Relaxed surfaces of LiNaCa4O2Sb2 (P2/m)

Miller indices refer to the conventional cell with roughly a = 6.5 Å, b = 4.8 Å, c = 6.5 Å, beta = 92.2°. A slab's termination, or an adsorbate's site, needn't be the most stable one. Unless it was free, the lattice is the bulk crystal's, which may come from another functional.

A (001) slab (16 Ca, 4 Li, 4 Na, 8 O and 8 Sb atoms), relaxed in r2SCAN+rVV10 with the first 16 atoms held:
40
Lattice="6.613 0 0 0 9.4306 0 0 0 28.1356" pbc="T T F"
Sb 5.13 2.358 12.336
Sb 5.13 7.073 12.336
O 1.763 0 12.437
O 1.763 4.715 12.437
Ca 1.803 2.358 12.635
Ca 1.803 7.073 12.635
Li 0.286 0 14.068
Na 3.593 0 14.068
Li 0.286 4.715 14.068
Na 3.593 4.715 14.068
Ca 5.383 2.358 15.5
Ca 5.383 7.073 15.5
O 5.422 0 15.698
O 5.422 4.715 15.698
Sb 2.056 2.358 15.8
Sb 2.056 7.073 15.8
Na 2.793 0 7.685
Li 0.427 4.715 8.221
Ca 5.116 2.334 8.972
Ca 5.116 7.096 8.972
O 4.968 0 9.198
Sb 1.776 2.404 9.175
O 5.306 4.715 9.164
Sb 1.776 7.026 9.175
Ca 3.416 4.715 10.632
Ca 0.143 0 10.708
Ca 3.421 0 10.826
Ca 0.095 4.715 10.952
Ca 0.478 0 17.183
Ca 3.765 4.715 17.309
Ca 0.429 4.715 17.428
Ca 3.77 0 17.503
O 2.218 4.715 18.937
O 1.88 0 18.972
Sb 5.41 2.311 18.96
Sb 5.41 7.119 18.96
Ca 2.07 2.381 19.163
Ca 2.07 7.05 19.163
Li 0.146 0 19.915
Na 4.392 4.715 20.451

A (001) slab (8 Ca, 2 Li, 2 Na, 4 O and 4 Sb atoms), relaxed in r2SCAN+rVV10 with the first 10 atoms held:
20
Lattice="4.7153 0 0 0 6.613 0 0 0 26.7031" pbc="T T F"
Ca 0 0.143 10.789
Ca 0 3.45 10.789
Sb 2.358 5.13 12.336
O 0 1.763 12.437
Ca 2.358 1.803 12.635
Li 0 0.286 14.068
Na 0 3.593 14.068
Ca 2.358 5.383 15.5
O 0 5.422 15.698
Sb 2.358 2.056 15.8
Na 0 3.321 7.319
Li 0 0.1 7.919
Sb 2.358 1.758 8.999
Ca 2.358 5.082 9.014
O 0 5.153 9.087
Ca 0 0.434 17.414
Ca 0 3.762 17.443
O 0 2.093 18.853
Sb 2.358 5.396 18.922
Ca 2.358 2.082 19.337

A (100) slab (16 Ca, 4 Li, 4 Na, 8 O and 8 Sb atoms), relaxed in r2SCAN+rVV10 with the first 16 atoms held:
40
Lattice="6.564 0 0 0 9.4306 0 0 0 28.2335" pbc="T T F"
Sb 1.519 2.358 12.425
Sb 1.519 7.073 12.425
Ca 4.911 2.358 12.539
Ca 4.911 7.073 12.539
O 4.711 0 12.57
O 4.711 4.715 12.57
Ca 2.994 0 14.117
Li 6.276 0 14.117
Ca 2.994 4.715 14.117
Li 6.276 4.715 14.117
O 1.276 0 15.663
Ca 1.077 2.358 15.694
O 1.276 4.715 15.663
Ca 1.077 7.073 15.694
Sb 4.468 2.358 15.809
Sb 4.468 7.073 15.809
Ca 3.622 0 7.719
Li 6.129 4.715 8.46
O 1.874 0 8.973
Ca 1.387 2.4 9.113
Ca 1.387 7.031 9.113
Sb 4.752 2.389 9.152
O 1.308 4.715 9.234
Sb 4.752 7.042 9.152
Ca 3.166 4.715 10.642
Na 6.411 0 10.721
Ca 3.164 0 10.865
Na 6.501 4.715 11.094
Na 6.051 0 17.14
Ca 2.823 4.715 17.368
Na 6.14 4.715 17.512
Ca 2.821 0 17.591
O 4.679 0 18.999
Sb 1.235 2.326 19.082
Ca 4.6 2.316 19.121
Sb 1.235 7.104 19.082
Ca 4.6 7.115 19.121
O 4.114 4.715 19.26
Li 6.422 0 19.773
Ca 2.365 4.715 20.514

A (011) slab (24 Ca, 6 Li, 6 Na, 12 O and 12 Sb atoms), relaxed in r2SCAN+rVV10 with the first 24 atoms held:
60
Lattice="6.613 0 0 0.5724 16.1541 0 0 0 26.5051" pbc="T T F"
Na 3.307 2.753 11.338
Li 6.613 2.753 11.338
Na 3.593 10.83 11.338
Li 6.899 10.83 11.338
Sb 1.769 5.535 12.241
Sb 2.056 13.612 12.241
O 1.477 1.429 12.29
O 1.763 9.506 12.29
Ca 5.096 5.292 12.416
Ca 5.383 13.369 12.416
Ca 3.163 0.091 13.253
Ca 6.47 0.091 13.253
Ca 3.45 8.168 13.253
Ca 6.756 8.168 13.253
Ca 1.517 2.966 14.089
Ca 1.803 11.043 14.089
O 5.136 6.829 14.215
O 5.422 14.906 14.215
Sb 4.844 2.723 14.264
Sb 5.13 10.8 14.264
Na 3.307 5.505 15.167
Li 6.613 5.505 15.167
Na 3.593 13.583 15.167
Li 6.899 13.583 15.167
Na 1.733 0.056 7.068
Li 1.967 8.122 7.462
Sb 1.728 2.86 8.299
Sb 2.013 10.85 8.279
Ca 5.061 2.463 8.693
O 1.825 6.822 8.677
Ca 5.348 10.494 8.686
O 2.111 14.808 8.72
Ca 0.229 5.473 9.382
Ca 3.385 5.475 9.383
Ca 0.518 13.494 9.393
Ca 3.675 13.501 9.4
Ca 1.525 0.274 10.226
O 5.124 4.086 10.225
O 5.415 12.117 10.241
Ca 1.809 8.363 10.285
Sb 5.407 16.076 10.423
Sb 5.12 8.002 10.456
Sb 1.78 8.334 16.05
Sb 1.492 0.259 16.082
Ca 5.09 7.972 16.22
O 1.484 4.219 16.264
O 1.775 12.249 16.28
Ca 5.374 16.061 16.279
Ca 3.224 2.834 17.105
Ca 6.381 2.842 17.112
Ca 3.514 10.86 17.122
Ca 6.67 10.862 17.124
O 4.789 1.527 17.785
Ca 1.551 5.841 17.819
O 5.074 9.514 17.828
Ca 1.838 13.872 17.813
Sb 4.886 5.485 18.226
Sb 5.171 13.476 18.206
Li 4.932 8.213 19.044
Na 4.594 0.125 19.437
